Relaxed structures: Fm-3m ZrN(100) on P-3m1 PtSe2(0001)

6 cells of ZrN(100) on 5 of PtSe2(0001), with [01-1] along [1-100]; the film is strained by −0.2% and −4.0% in the plane and +0.8% along its normal. The learned potential PET-MAD placed the film on the substrate, for up to three pairs of terminations. DFT then relaxed up to 6 Å on each side of the interface, with the rest of the substrate held and the rest of the film rigid, and the same atoms of each slab alone.

The interface (36 N, 15 Pt, 30 Se and 36 Zr atoms), relaxed in r2SCAN+rVV10:
117
Lattice="0 6.461 0 -9.3257 -3.2305 0 0 0 40.96" pbc="T T F"
Se -7.455 -2.155 6.75
Se -9.32 1.076 6.75
Se -5.59 1.076 6.75
Se -1.86 1.076 6.75
Se -3.725 4.306 6.75
Pt -7.455 -0.001 8.055
Pt -3.725 -0.001 8.055
Pt -9.32 3.23 8.055
Pt -5.59 3.229 8.055
Pt -1.86 3.23 8.055
Se -9.323 -1.078 9.341
Se -5.593 -1.078 9.341
Se -7.458 2.153 9.341
Se -3.728 2.153 9.341
Se -1.863 5.383 9.341
Se -7.461 -2.154 12.041
Se -5.595 1.077 12.041
Se -1.865 1.077 12.041
Se -3.73 4.307 12.041
Se 0 4.307 12.041
Pt -7.461 0 13.344
Pt -3.73 0 13.344
Pt 0 0 13.344
Pt -5.595 3.231 13.344
Pt -1.865 3.231 13.344
Se -5.595 -1.077 14.647
Se -7.461 2.154 14.647
Se -3.73 2.154 14.647
Se 0 2.154 14.647
Se -1.865 5.384 14.647
Se -7.476 -2.111 17.202
Se -5.599 1.128 17.202
Se -1.862 1.118 17.204
Se -3.742 4.362 17.205
Se -0.01 4.39 17.22
Pt -7.467 0.038 18.496
Pt -3.726 0.052 18.503
Pt -0.01 0.069 18.537
Pt -5.62 3.278 18.502
Pt -1.881 3.266 18.499
Se -5.646 -1.051 19.836
Se -3.715 2.184 19.832
Se -0.016 2.217 19.826
Se -7.429 2.132 19.886
Se -1.928 5.357 19.895
Zr -6.282 2.131 22.542
Zr -3.13 5.362 22.542
Zr -0.043 5.364 22.549
Zr -6.241 -1.094 22.56
Zr -3.169 2.137 22.563
Zr -0.042 2.141 22.582
N -7.82 -2.701 22.667
N -7.813 0.5 22.668
N -4.699 0.512 22.658
N -1.593 0.528 22.669
N -4.712 3.744 22.657
N -1.597 3.729 22.668
N -6.26 -1.097 24.834
N -6.258 2.133 24.808
N -3.151 2.134 24.838
N -3.153 5.363 24.805
N -0.042 5.364 24.786
Zr -7.811 0.518 24.928
Zr -4.704 0.519 24.926
Zr -1.599 0.521 24.931
N -0.043 2.134 24.85
Zr -4.707 3.749 24.926
Zr -1.599 3.748 24.928
Zr -7.812 3.751 24.931
Zr -6.26 -1.097 27.214
N -7.814 0.518 27.214
N -4.705 0.518 27.214
N -1.597 0.518 27.214
Zr -6.26 2.133 27.214
Zr -3.151 2.133 27.214
Zr -0.043 2.133 27.214
N -7.814 3.748 27.214
N -4.705 3.748 27.214
N -1.597 3.748 27.214
Zr -3.151 5.364 27.214
Zr -0.043 5.364 27.214
N -6.26 -1.097 29.523
Zr -7.814 0.518 29.523
Zr -4.705 0.518 29.523
Zr -1.597 0.518 29.523
N -6.26 2.133 29.523
N -3.151 2.133 29.523
N -0.043 2.133 29.523
Zr -7.814 3.748 29.523
Zr -4.705 3.748 29.523
Zr -1.597 3.748 29.523
N -3.151 5.364 29.523
N -0.043 5.364 29.523
Zr -6.26 -1.099 31.813
N -7.813 0.517 31.847
N -4.704 0.517 31.847
N -1.595 0.517 31.847
Zr -6.26 2.131 31.813
Zr -3.152 2.131 31.813
Zr -0.043 2.131 31.813
N -7.813 3.747 31.847
N -4.704 3.747 31.847
N -1.595 3.747 31.847
Zr -3.152 5.362 31.813
Zr -0.043 5.362 31.813
Zr -7.813 0.518 34.018
Zr -4.704 0.518 34.018
Zr -1.596 0.518 34.018
Zr -7.813 3.748 34.018
Zr -4.704 3.749 34.018
Zr -1.596 3.748 34.018
N -6.256 -1.097 34.236
N -6.256 2.134 34.236
N -3.148 2.134 34.236
N -0.039 2.134 34.236
N -3.148 5.364 34.236
N -0.039 5.364 34.236

The strained slab of Fm-3m ZrN(100) alone (36 N and 36 Zr atoms), relaxed in r2SCAN+rVV10:
72
Lattice="0 6.461 0 -9.3257 -3.2305 0 0 0 25.6" pbc="T T F"
N -7.814 -2.66 6.966
N -7.814 0.571 6.966
N -4.705 0.571 6.966
N -1.596 0.571 6.966
N -4.705 3.801 6.966
N -1.596 3.801 6.966
Zr -6.259 -1.045 7.143
Zr -3.151 -1.044 7.143
Zr -6.26 2.186 7.143
Zr -3.151 2.186 7.143
Zr -0.042 2.186 7.143
Zr -0.043 5.417 7.143
N -6.26 -1.045 9.329
N -3.151 -1.045 9.33
N -6.26 2.186 9.329
N -3.151 2.186 9.33
N -0.043 2.186 9.33
N -0.042 5.417 9.329
Zr -7.814 -2.659 9.358
Zr -7.814 0.571 9.358
Zr -4.705 0.571 9.358
Zr -1.597 0.571 9.358
Zr -4.705 3.801 9.358
Zr -1.597 3.801 9.358
N -7.814 -2.66 11.646
Zr -6.26 -1.044 11.646
Zr -3.151 -1.044 11.646
N -7.814 0.571 11.646
N -4.705 0.571 11.646
N -1.597 0.571 11.646
Zr -6.26 2.186 11.646
Zr -3.151 2.186 11.646
Zr -0.043 2.186 11.646
N -4.705 3.801 11.646
N -1.597 3.801 11.646
Zr -0.043 5.417 11.646
Zr -7.814 -2.66 13.955
N -6.26 -1.044 13.955
N -3.151 -1.044 13.955
Zr -7.814 0.571 13.955
Zr -4.705 0.571 13.955
Zr -1.597 0.571 13.955
N -6.26 2.186 13.955
N -3.151 2.186 13.955
N -0.043 2.186 13.955
Zr -4.705 3.801 13.955
Zr -1.597 3.801 13.955
N -0.043 5.417 13.955
Zr -6.261 -1.046 16.245
Zr -3.152 -1.046 16.245
Zr -6.261 2.184 16.245
Zr -3.152 2.184 16.245
Zr -0.043 2.184 16.245
Zr -0.043 5.415 16.245
N -7.813 -2.661 16.279
N -7.813 0.569 16.279
N -4.704 0.569 16.279
N -1.596 0.569 16.279
N -4.704 3.8 16.279
N -1.596 3.8 16.279
Zr -7.813 -2.66 18.449
Zr -7.813 0.571 18.449
Zr -4.704 0.571 18.449
Zr -1.596 0.571 18.449
Zr -4.704 3.801 18.449
Zr -1.596 3.801 18.449
N -6.256 -1.044 18.668
N -3.148 -1.044 18.668
N -6.256 2.187 18.668
N -3.148 2.187 18.668
N -0.039 2.187 18.668
N -0.039 5.417 18.668
